Relaxed crystal structures

Ca2BN (Pnma), relaxed in r2SCAN:
{"group": "Pnma", "cell": {"a": 14.221, "b": 3.388, "c": 6.375}, "sites": [["Ca", "4c", 0.1527, 0.25, 0.827], ["Ca", "4c", 0.9259, 0.25, 0.6516], ["B", "4c", 0.9897, 0.25, 0.0715], ["N", "4c", 0.9564, 0.25, 0.2877]]}
